Relaxed structures from a DFT study of W(CH3)3 adsorbed on Si-terminated tetragonal WSi2(112)

They can include metastable forms and reference structures, such as a clean host or a free molecule. Learned potentials proposed many of the starting structures, and made any amorphous part.

A slab (C3H9Si60W25), relaxed in rev-vdW-DF2 with the first 48 atoms held:
97
Lattice="12.8777 0 0 -3.2607 9.6582 0 0 0 25" pbc="T T F"
Si 3.079 3.092 6
Si 9.518 3.092 6
Si -0.154 6.311 6
Si 6.285 6.311 6
Si 3.051 9.531 6
Si 9.49 9.531 6
Si 5.51 2.3 6.67
Si 11.949 2.3 6.67
Si 2.276 5.519 6.67
Si 8.715 5.519 6.67
Si -0.957 8.739 6.67
Si 5.482 8.739 6.67
W 1.479 1.485 7.322
W 7.918 1.485 7.322
W 4.685 4.705 7.322
W 11.124 4.705 7.322
W 1.451 7.924 7.322
W 7.89 7.924 7.322
Si 3.887 0.671 7.973
Si 10.326 0.671 7.973
Si 0.654 3.89 7.973
Si 7.093 3.89 7.973
Si 3.86 7.109 7.973
Si 10.299 7.109 7.973
Si 3.085 3.098 8.643
Si 9.524 3.098 8.643
Si -0.148 6.317 8.643
Si 6.29 6.317 8.643
Si 3.057 9.537 8.643
Si 9.496 9.537 8.643
W 5.493 2.283 9.294
W 11.932 2.283 9.294
W 2.26 5.503 9.294
W 8.699 5.503 9.294
W -0.973 8.722 9.294
W 5.465 8.722 9.294
Si 1.462 1.468 9.946
Si 7.901 1.468 9.946
Si 4.668 4.688 9.946
Si 11.107 4.688 9.946
Si 1.435 7.907 9.946
Si 7.874 7.907 9.946
Si 3.893 0.676 10.616
Si 10.332 0.676 10.616
Si 0.66 3.896 10.616
Si 7.099 3.896 10.616
Si 3.866 7.115 10.616
Si 10.304 7.115 10.616
W 9.514 3.087 11.241
W 3.084 3.09 11.268
W -0.163 6.309 11.317
W 6.292 6.312 11.289
W 3.047 9.525 11.266
W 9.487 9.544 11.282
Si 5.503 2.295 11.876
Si 11.94 2.293 11.901
Si 2.27 5.507 11.881
Si 8.708 5.51 11.884
Si -0.973 8.739 11.886
Si 5.484 8.729 11.877
Si 11.103 4.683 12.614
Si 7.884 1.456 12.733
Si 1.446 1.482 12.794
Si 4.66 4.684 12.787
Si 1.435 7.91 12.753
Si 7.884 7.902 12.789
W 3.918 0.714 13.172
W 10.343 0.7 13.174
W 0.66 3.931 13.173
W 7.123 3.894 13.159
W 3.9 7.146 13.181
W 10.337 7.121 13.179
Si 3.049 3.095 13.892
Si 9.487 3.062 13.891
Si 6.288 6.303 13.897
Si 3.018 9.521 13.886
Si 9.489 9.523 13.903
Si -0.176 6.303 14.022
Si 5.58 2.345 14.387
Si 8.752 5.505 14.394
Si 2.299 5.631 14.368
Si -0.851 8.777 14.379
Si 5.44 8.914 14.377
Si 11.869 2.385 14.452
W 11.059 4.683 15.246
H 9.236 2.542 16.308
H 0.728 3.904 16.393
C 9.745 3.454 16.676
C -0.123 4.518 16.718
H -1.616 7.041 16.719
H 0.254 5.531 16.94
C 10.59 6.175 16.874
H 9.562 6.562 16.906
H 8.976 4.09 17.134
H 10.447 3.126 17.458
H -0.515 4.1 17.658
H 10.818 5.738 17.856

A slab (C3H9Si60W25), relaxed in rev-vdW-DF2 with the first 48 atoms held:
97
Lattice="12.8777 0 0 -3.2607 9.6582 0 0 0 25" pbc="T T F"
Si 3.079 3.092 6
Si 9.518 3.092 6
Si -0.154 6.311 6
Si 6.285 6.311 6
Si 3.051 9.531 6
Si 9.49 9.531 6
Si 5.51 2.3 6.67
Si 11.949 2.3 6.67
Si 2.276 5.519 6.67
Si 8.715 5.519 6.67
Si -0.957 8.739 6.67
Si 5.482 8.739 6.67
W 1.479 1.485 7.322
W 7.918 1.485 7.322
W 4.685 4.705 7.322
W 11.124 4.705 7.322
W 1.451 7.924 7.322
W 7.89 7.924 7.322
Si 3.887 0.671 7.973
Si 10.326 0.671 7.973
Si 0.654 3.89 7.973
Si 7.093 3.89 7.973
Si 3.86 7.109 7.973
Si 10.299 7.109 7.973
Si 3.085 3.098 8.643
Si 9.524 3.098 8.643
Si -0.148 6.317 8.643
Si 6.29 6.317 8.643
Si 3.057 9.537 8.643
Si 9.496 9.537 8.643
W 5.493 2.283 9.294
W 11.932 2.283 9.294
W 2.26 5.503 9.294
W 8.699 5.503 9.294
W -0.973 8.722 9.294
W 5.465 8.722 9.294
Si 1.462 1.468 9.946
Si 7.901 1.468 9.946
Si 4.668 4.688 9.946
Si 11.107 4.688 9.946
Si 1.435 7.907 9.946
Si 7.874 7.907 9.946
Si 3.893 0.676 10.616
Si 10.332 0.676 10.616
Si 0.66 3.896 10.616
Si 7.099 3.896 10.616
Si 3.866 7.115 10.616
Si 10.304 7.115 10.616
W 3.08 3.09 11.272
W 9.52 3.099 11.283
W -0.155 6.316 11.267
W 6.279 6.308 11.269
W 3.051 9.529 11.276
W 9.48 9.525 11.309
Si 5.507 2.293 11.879
Si 11.963 2.292 11.883
Si 2.279 5.522 11.878
Si 8.71 5.514 11.88
Si -0.963 8.741 11.885
Si 5.468 8.729 11.916
Si 7.879 1.467 12.733
Si 11.111 4.708 12.705
Si 7.871 7.906 12.718
Si 1.408 1.443 12.845
Si 4.657 4.69 12.762
Si 1.428 7.906 12.767
W 3.918 0.702 13.185
W 10.331 0.71 13.16
W 0.676 3.923 13.172
W 7.132 3.916 13.184
W 3.895 7.139 13.195
W 10.336 7.123 13.179
Si 3.028 3.087 13.879
Si 9.487 3.1 13.896
Si -0.179 6.303 13.884
Si 6.256 6.335 13.88
Si 3.03 9.547 13.89
Si 9.457 9.482 14.037
Si 5.439 2.481 14.387
Si 2.252 5.637 14.368
Si 8.644 5.688 14.381
Si -0.938 8.82 14.39
Si 11.848 2.595 14.54
Si 5.376 8.925 14.558
W 10.501 0.509 15.652
H 8.035 7.521 16.132
H 8.248 2.015 16.394
C -0.656 2.289 16.438
H 0.438 2.191 16.494
C 7.877 8.436 16.729
C 9.192 1.706 16.871
H -0.985 3.195 16.974
H 11.831 1.429 17.052
H 8.8 8.613 17.312
H 9.645 2.59 17.352
H 7.048 8.215 17.432
H 8.921 0.992 17.677

A slab (C3H9Si60W25), relaxed in rev-vdW-DF2 with the first 48 atoms held:
97
Lattice="12.8777 0 0 -3.2607 9.6582 0 0 0 25" pbc="T T F"
Si 3.079 3.092 6
Si 9.518 3.092 6
Si -0.154 6.311 6
Si 6.285 6.311 6
Si 3.051 9.531 6
Si 9.49 9.531 6
Si 5.51 2.3 6.67
Si 11.949 2.3 6.67
Si 2.276 5.519 6.67
Si 8.715 5.519 6.67
Si -0.957 8.739 6.67
Si 5.482 8.739 6.67
W 1.479 1.485 7.322
W 7.918 1.485 7.322
W 4.685 4.705 7.322
W 11.124 4.705 7.322
W 1.451 7.924 7.322
W 7.89 7.924 7.322
Si 3.887 0.671 7.973
Si 10.326 0.671 7.973
Si 0.654 3.89 7.973
Si 7.093 3.89 7.973
Si 3.86 7.109 7.973
Si 10.299 7.109 7.973
Si 3.085 3.098 8.643
Si 9.524 3.098 8.643
Si -0.148 6.317 8.643
Si 6.29 6.317 8.643
Si 3.057 9.537 8.643
Si 9.496 9.537 8.643
W 5.493 2.283 9.294
W 11.932 2.283 9.294
W 2.26 5.503 9.294
W 8.699 5.503 9.294
W -0.973 8.722 9.294
W 5.465 8.722 9.294
Si 1.462 1.468 9.946
Si 7.901 1.468 9.946
Si 4.668 4.688 9.946
Si 11.107 4.688 9.946
Si 1.435 7.907 9.946
Si 7.874 7.907 9.946
Si 3.893 0.676 10.616
Si 10.332 0.676 10.616
Si 0.66 3.896 10.616
Si 7.099 3.896 10.616
Si 3.866 7.115 10.616
Si 10.304 7.115 10.616
W 3.074 3.087 11.241
W 9.523 3.089 11.267
W -0.148 6.31 11.286
W 6.281 6.304 11.316
W 3.049 9.545 11.286
W 9.484 9.527 11.265
Si 5.5 2.292 11.886
Si 11.941 2.3 11.875
Si 2.27 5.509 11.897
Si 8.708 5.508 11.886
Si -0.959 8.73 11.876
Si 5.466 8.739 11.881
Si 4.659 4.688 12.613
Si 1.453 1.449 12.735
Si 7.892 1.476 12.781
Si 11.104 4.677 12.794
Si 1.449 7.892 12.793
Si 7.882 7.903 12.753
W 3.899 0.694 13.162
W 10.359 0.718 13.175
W 0.691 3.901 13.174
W 7.104 3.929 13.18
W 3.898 7.118 13.174
W 10.333 7.145 13.176
Si 3.06 3.051 13.894
Si 9.501 3.076 13.893
Si -0.141 6.296 13.895
Si 3.054 9.512 13.907
Si 9.482 9.496 13.886
Si 6.279 6.285 14.014
Si -0.748 2.246 14.379
Si 5.505 2.323 14.396
Si 2.382 5.431 14.446
Si 8.832 5.533 14.387
Si 5.674 8.704 14.357
Si -0.893 8.795 14.385
W 4.676 4.627 15.246
H 2.494 2.829 16.293
H 3.901 7.163 16.407
C 3.409 3.33 16.665
H 7.023 4.782 16.725
C 4.511 6.308 16.73
H 6.523 3.089 16.914
C 6.149 4.122 16.879
H 5.527 6.681 16.947
H 4.037 2.553 17.121
H 3.083 4.03 17.449
H 4.097 5.919 17.673
H 5.71 4.356 17.859

A slab (C3H9Si60W25), relaxed in rev-vdW-DF2 with the first 48 atoms held:
97
Lattice="12.8777 0 0 -3.2607 9.6582 0 0 0 25" pbc="T T F"
Si 3.079 3.092 6
Si 9.518 3.092 6
Si -0.154 6.311 6
Si 6.285 6.311 6
Si 3.051 9.531 6
Si 9.49 9.531 6
Si 5.51 2.3 6.67
Si 11.949 2.3 6.67
Si 2.276 5.519 6.67
Si 8.715 5.519 6.67
Si -0.957 8.739 6.67
Si 5.482 8.739 6.67
W 1.479 1.485 7.322
W 7.918 1.485 7.322
W 4.685 4.705 7.322
W 11.124 4.705 7.322
W 1.451 7.924 7.322
W 7.89 7.924 7.322
Si 3.887 0.671 7.973
Si 10.326 0.671 7.973
Si 0.654 3.89 7.973
Si 7.093 3.89 7.973
Si 3.86 7.109 7.973
Si 10.299 7.109 7.973
Si 3.085 3.098 8.643
Si 9.524 3.098 8.643
Si -0.148 6.317 8.643
Si 6.29 6.317 8.643
Si 3.057 9.537 8.643
Si 9.496 9.537 8.643
W 5.493 2.283 9.294
W 11.932 2.283 9.294
W 2.26 5.503 9.294
W 8.699 5.503 9.294
W -0.973 8.722 9.294
W 5.465 8.722 9.294
Si 1.462 1.468 9.946
Si 7.901 1.468 9.946
Si 4.668 4.688 9.946
Si 11.107 4.688 9.946
Si 1.435 7.907 9.946
Si 7.874 7.907 9.946
Si 3.893 0.676 10.616
Si 10.332 0.676 10.616
Si 0.66 3.896 10.616
Si 7.099 3.896 10.616
Si 3.866 7.115 10.616
Si 10.304 7.115 10.616
W 3.046 9.527 11.241
W 3.086 3.09 11.286
W 9.515 3.085 11.315
W -0.16 6.307 11.265
W 6.282 6.325 11.286
W 9.496 9.528 11.267
Si 5.503 2.29 11.897
Si 11.941 2.289 11.886
Si 2.275 5.51 11.877
Si 8.699 5.52 11.881
Si -0.964 8.738 11.875
Si 5.473 8.731 11.886
Si 7.892 1.469 12.613
Si 1.425 7.888 12.734
Si 1.46 1.459 12.792
Si 4.682 4.674 12.795
Si 11.115 4.684 12.754
Si 7.864 7.915 12.782
W 3.924 0.681 13.174
W 10.338 0.711 13.179
W 0.689 3.926 13.176
W 7.132 3.898 13.173
W 3.872 7.134 13.162
W 10.331 7.157 13.175
Si 3.092 3.078 13.895
Si -0.164 6.279 13.886
Si 6.288 6.294 13.906
Si 3.032 9.491 13.895
Si 9.474 9.516 13.892
Si 9.513 3.068 14.013
Si 5.613 2.213 14.445
Si 12.068 2.312 14.386
Si 8.906 5.485 14.357
Si 2.329 5.588 14.385
Si -0.784 8.693 14.379
Si 5.475 8.767 14.398
W 7.909 1.415 15.244
H 2.487 9.251 16.291
H 7.122 3.949 16.405
C 6.65 0.115 16.667
H 10.256 1.606 16.721
C 7.733 3.095 16.73
C 9.393 0.93 16.873
H 6.526 9.562 16.903
H 8.746 3.469 16.955
H 4.027 9.011 17.136
H 6.303 0.816 17.44
H 7.314 2.702 17.669
H 8.953 1.153 17.855

A slab (C3H9Si60W25), relaxed in rev-vdW-DF2 with the first 48 atoms held:
97
Lattice="12.8777 0 0 -3.2607 9.6582 0 0 0 25" pbc="T T F"
Si 3.079 3.092 6
Si 9.518 3.092 6
Si -0.154 6.311 6
Si 6.285 6.311 6
Si 3.051 9.531 6
Si 9.49 9.531 6
Si 5.51 2.3 6.67
Si 11.949 2.3 6.67
Si 2.276 5.519 6.67
Si 8.715 5.519 6.67
Si -0.957 8.739 6.67
Si 5.482 8.739 6.67
W 1.479 1.485 7.322
W 7.918 1.485 7.322
W 4.685 4.705 7.322
W 11.124 4.705 7.322
W 1.451 7.924 7.322
W 7.89 7.924 7.322
Si 3.887 0.671 7.973
Si 10.326 0.671 7.973
Si 0.654 3.89 7.973
Si 7.093 3.89 7.973
Si 3.86 7.109 7.973
Si 10.299 7.109 7.973
Si 3.085 3.098 8.643
Si 9.524 3.098 8.643
Si -0.148 6.317 8.643
Si 6.29 6.317 8.643
Si 3.057 9.537 8.643
Si 9.496 9.537 8.643
W 5.493 2.283 9.294
W 11.932 2.283 9.294
W 2.26 5.503 9.294
W 8.699 5.503 9.294
W -0.973 8.722 9.294
W 5.465 8.722 9.294
Si 1.462 1.468 9.946
Si 7.901 1.468 9.946
Si 4.668 4.688 9.946
Si 11.107 4.688 9.946
Si 1.435 7.907 9.946
Si 7.874 7.907 9.946
Si 3.893 0.676 10.616
Si 10.332 0.676 10.616
Si 0.66 3.896 10.616
Si 7.099 3.896 10.616
Si 3.866 7.115 10.616
Si 10.304 7.115 10.616
W 9.521 3.086 11.245
W 3.067 3.091 11.266
W -0.153 6.295 11.334
W 6.292 6.305 11.289
W 3.04 9.521 11.263
W 9.485 9.56 11.287
Si 5.502 2.302 11.877
Si 11.943 2.295 11.889
Si 2.272 5.469 11.894
Si 8.71 5.515 11.899
Si -0.983 8.743 11.89
Si 5.48 8.726 11.867
Si 11.099 4.689 12.602
Si 7.871 1.445 12.738
Si 1.435 7.948 12.685
Si 1.456 1.498 12.799
Si 4.667 4.701 12.809
Si 7.876 7.886 12.8
W 10.324 0.669 13.145
W 3.914 0.704 13.172
W 7.131 3.897 13.176
W 10.326 7.137 13.171
W 3.903 7.163 13.169
W 0.677 3.929 13.363
Si 9.456 3.041 13.89
Si 3.102 3.121 13.869
Si 6.292 6.3 13.904
Si 3.023 9.53 13.881
Si 9.488 9.519 13.898
Si -0.236 6.366 14.077
Si 2.149 5.909 14.333
Si 5.579 2.341 14.395
Si 11.828 2.274 14.363
Si 8.827 5.452 14.444
Si -0.925 8.839 14.393
Si 5.462 8.869 14.376
W 11.147 4.588 15.157
C 0.654 3.888 15.728
H 1.027 2.903 16.055
H 1.31 4.659 16.183
H -0.275 3.982 16.391
H -1.788 7.093 16.522
H 9.889 2.365 16.619
C -1.636 6.051 16.849
C 10.233 3.386 16.856
H 9.372 3.946 17.249
H -0.634 6.008 17.314
H 10.506 5.833 17.637
H 10.961 3.301 17.68

A slab (C3H9Si60W25), relaxed in rev-vdW-DF2 with the first 48 atoms held:
97
Lattice="12.8777 0 0 -3.2607 9.6582 0 0 0 25" pbc="T T F"
Si 3.079 3.092 6
Si 9.518 3.092 6
Si -0.154 6.311 6
Si 6.285 6.311 6
Si 3.051 9.531 6
Si 9.49 9.531 6
Si 5.51 2.3 6.67
Si 11.949 2.3 6.67
Si 2.276 5.519 6.67
Si 8.715 5.519 6.67
Si -0.957 8.739 6.67
Si 5.482 8.739 6.67
W 1.479 1.485 7.322
W 7.918 1.485 7.322
W 4.685 4.705 7.322
W 11.124 4.705 7.322
W 1.451 7.924 7.322
W 7.89 7.924 7.322
Si 3.887 0.671 7.973
Si 10.326 0.671 7.973
Si 0.654 3.89 7.973
Si 7.093 3.89 7.973
Si 3.86 7.109 7.973
Si 10.299 7.109 7.973
Si 3.085 3.098 8.643
Si 9.524 3.098 8.643
Si -0.148 6.317 8.643
Si 6.29 6.317 8.643
Si 3.057 9.537 8.643
Si 9.496 9.537 8.643
W 5.493 2.283 9.294
W 11.932 2.283 9.294
W 2.26 5.503 9.294
W 8.699 5.503 9.294
W -0.973 8.722 9.294
W 5.465 8.722 9.294
Si 1.462 1.468 9.946
Si 7.901 1.468 9.946
Si 4.668 4.688 9.946
Si 11.107 4.688 9.946
Si 1.435 7.907 9.946
Si 7.874 7.907 9.946
Si 3.893 0.676 10.616
Si 10.332 0.676 10.616
Si 0.66 3.896 10.616
Si 7.099 3.896 10.616
Si 3.866 7.115 10.616
Si 10.304 7.115 10.616
W 3.045 9.537 11.248
W 3.076 3.089 11.268
W 9.522 3.088 11.262
W -0.148 6.311 11.255
W 6.284 6.313 11.29
W 9.49 9.532 11.267
Si 5.516 2.277 11.915
Si 11.949 2.301 11.875
Si 2.26 5.516 11.914
Si 8.71 5.5 11.889
Si -0.961 8.748 11.873
Si 5.459 8.744 11.887
Si 4.675 4.688 12.523
Si 7.884 7.928 12.726
Si 1.477 1.463 12.781
Si 7.867 1.47 12.833
Si 11.091 4.663 12.784
Si 1.438 7.866 12.801
W 3.922 0.698 13.193
W 10.351 0.71 13.177
W 0.685 3.926 13.194
W 7.099 3.918 13.203
W 3.888 7.107 13.201
W 10.325 7.143 13.168
Si -0.184 6.251 13.842
Si 3.022 9.489 13.84
Si 3.14 3.142 13.923
Si 9.496 3.07 13.886
Si 9.493 9.489 13.881
Si 6.322 6.344 13.965
Si -0.736 2.243 14.367
Si 8.794 5.541 14.376
Si -0.75 8.665 14.359
Si 5.531 8.784 14.371
Si 5.491 2.375 14.666
Si 2.388 5.485 14.671
W 4.803 4.799 15.072
H 6.223 0.709 16.445
C 5.827 1.736 16.446
C 1.737 5.819 16.445
H 0.778 6.362 16.429
H 1.572 4.851 16.945
H 4.878 1.736 17.005
H 6.541 2.392 16.964
H 2.463 6.402 17.028
C 4.906 4.871 17.19
H 5.956 4.642 17.457
H 4.725 5.933 17.454
H 4.243 4.242 17.802
